Relaxed crystal structures

Rb4CuO2I2 (Ibam), relaxed in r2SCAN+rVV10:
{"group": "Ibam", "cell": {"a": 13.806, "b": 13.966, "c": 5.955}, "sites": [["Cu", "4c", 0, 0, 0], ["O", "8f", 0.0937, 0, 0.25], ["Rb", "8j", 0.0989, 0.1829, 0], ["Rb", "8j", 0.2361, -0.0738, 0], ["I", "8j", 0.364, 0.1716, 0]]}

Rb4CuO2Br2 (Ibam), relaxed in r2SCAN+rVV10:
{"group": "Ibam", "cell": {"a": 13.066, "b": 13.476, "c": 5.876}, "sites": [["Rb", "8j", 0.0997, 0.1903, 0], ["Rb", "8j", 0.25, 0.4254, 0], ["Cu", "4c", 0, 0, 0], ["O", "8f", 0.0993, 0, 0.25], ["Br", "8j", 0.1396, 0.6787, 0]]}

CsRbCu2Cl6 (P2/c), relaxed in r2SCAN+rVV10:
{"group": "P2/c", "cell": {"a": 7.062, "b": 11.899, "c": 6.093, "beta": 88.17}, "sites": [["Cs", "2e", 0, 0.3356, 0.75], ["Rb", "2f", 0.5, 0.1642, 0.25], ["Cu", "2a", 0, 0, 0], ["Cu", "2b", 0.5, 0.5, 0], ["Cl", "2e", 0, 0.1506, 0.25], ["Cl", "2f", 0.5, 0.6504, 0.25], ["Cl", "4g", 0.2445, -0.0805, 0.1836], ["Cl", "4g", 0.7373, 0.4134, 0.2941]]}

Rb2CuBeCl6 (P21/m), relaxed in r2SCAN+rVV10:
{"group": "P2_1/m", "cell": {"a": 8.397, "b": 6.664, "c": 9.32, "beta": 89.99}, "sites": [["Cu", "2a", 0, 0, 0], ["Rb", "2e", 0.4527, 0.75, 0.1708], ["Rb", "2e", 0.2096, 0.75, 0.5824], ["Be", "2e", 0.7304, 0.75, 0.6728], ["Cl", "2e", 0.169, 0.75, 0.9339], ["Cl", "2e", 0.8366, 0.75, 0.0812], ["Cl", "2e", 0.5331, 0.75, 0.8016], ["Cl", "2e", 0.6566, 0.75, 0.4647], ["Cl", "4f", 0.8659, 0.5059, 0.7125]]}

Rb2CuBeBr6 (P21/m), relaxed in r2SCAN+rVV10:
{"group": "P2_1/m", "cell": {"a": 8.862, "b": 7.039, "c": 9.856, "beta": 89.34}, "sites": [["Cu", "2a", 0, 0, 0], ["Rb", "2e", 0.4446, 0.75, 0.1724], ["Rb", "2e", 0.2136, 0.75, 0.5828], ["Be", "2e", 0.7331, 0.75, 0.6678], ["Br", "2e", 0.1702, 0.75, 0.9329], ["Br", "2e", 0.8325, 0.75, 0.0805], ["Br", "2e", 0.5314, 0.75, 0.8026], ["Br", "2e", 0.6541, 0.75, 0.4568], ["Br", "4f", 0.8718, 0.5021, 0.7068]]}

Rb2CuBeCl6 (Pc), relaxed in r2SCAN+rVV10:
{"group": "Pc", "cell": {"a": 6.954, "b": 12.513, "c": 5.885, "beta": 91.96}, "sites": [["Cu", "2a", 0, -0.0014, 0], ["Rb", "2a", 0.0066, 0.3355, 0.8329], ["Rb", "2a", 0.499, 0.1398, 0.2496], ["Be", "2a", 0.5027, 0.431, 0.4493], ["Cl", "2a", 0.0025, 0.1384, 0.2454], ["Cl", "2a", 0.2461, -0.0891, 0.213], ["Cl", "2a", 0.7545, -0.0877, 0.2877], ["Cl", "2a", 0.5074, 0.5843, 0.3138], ["Cl", "2a", 0.2541, 0.3674, 0.3463], ["Cl", "2a", 0.7431, 0.3615, 0.3559]]}

Rb2CuBeCl6 (P21/m), relaxed in r2SCAN+rVV10:
{"group": "P2_1/m", "cell": {"a": 8.722, "b": 6.82, "c": 10.066, "beta": 105.73}, "sites": [["Cu", "2e", 0.1506, 0.25, 0.9537], ["Rb", "2e", 0.667, 0.25, 0.1679], ["Rb", "2e", 0.6583, 0.25, 0.6869], ["Be", "2e", 0.2451, 0.25, 0.6609], ["Cl", "2e", 0.9124, 0.25, -0.0041], ["Cl", "2e", 0.2917, 0.25, 0.1723], ["Cl", "2e", 0.3883, 0.25, 0.8769], ["Cl", "2e", 0.0372, 0.25, 0.7175], ["Cl", "4f", 0.2945, 0.0134, 0.5711]]}
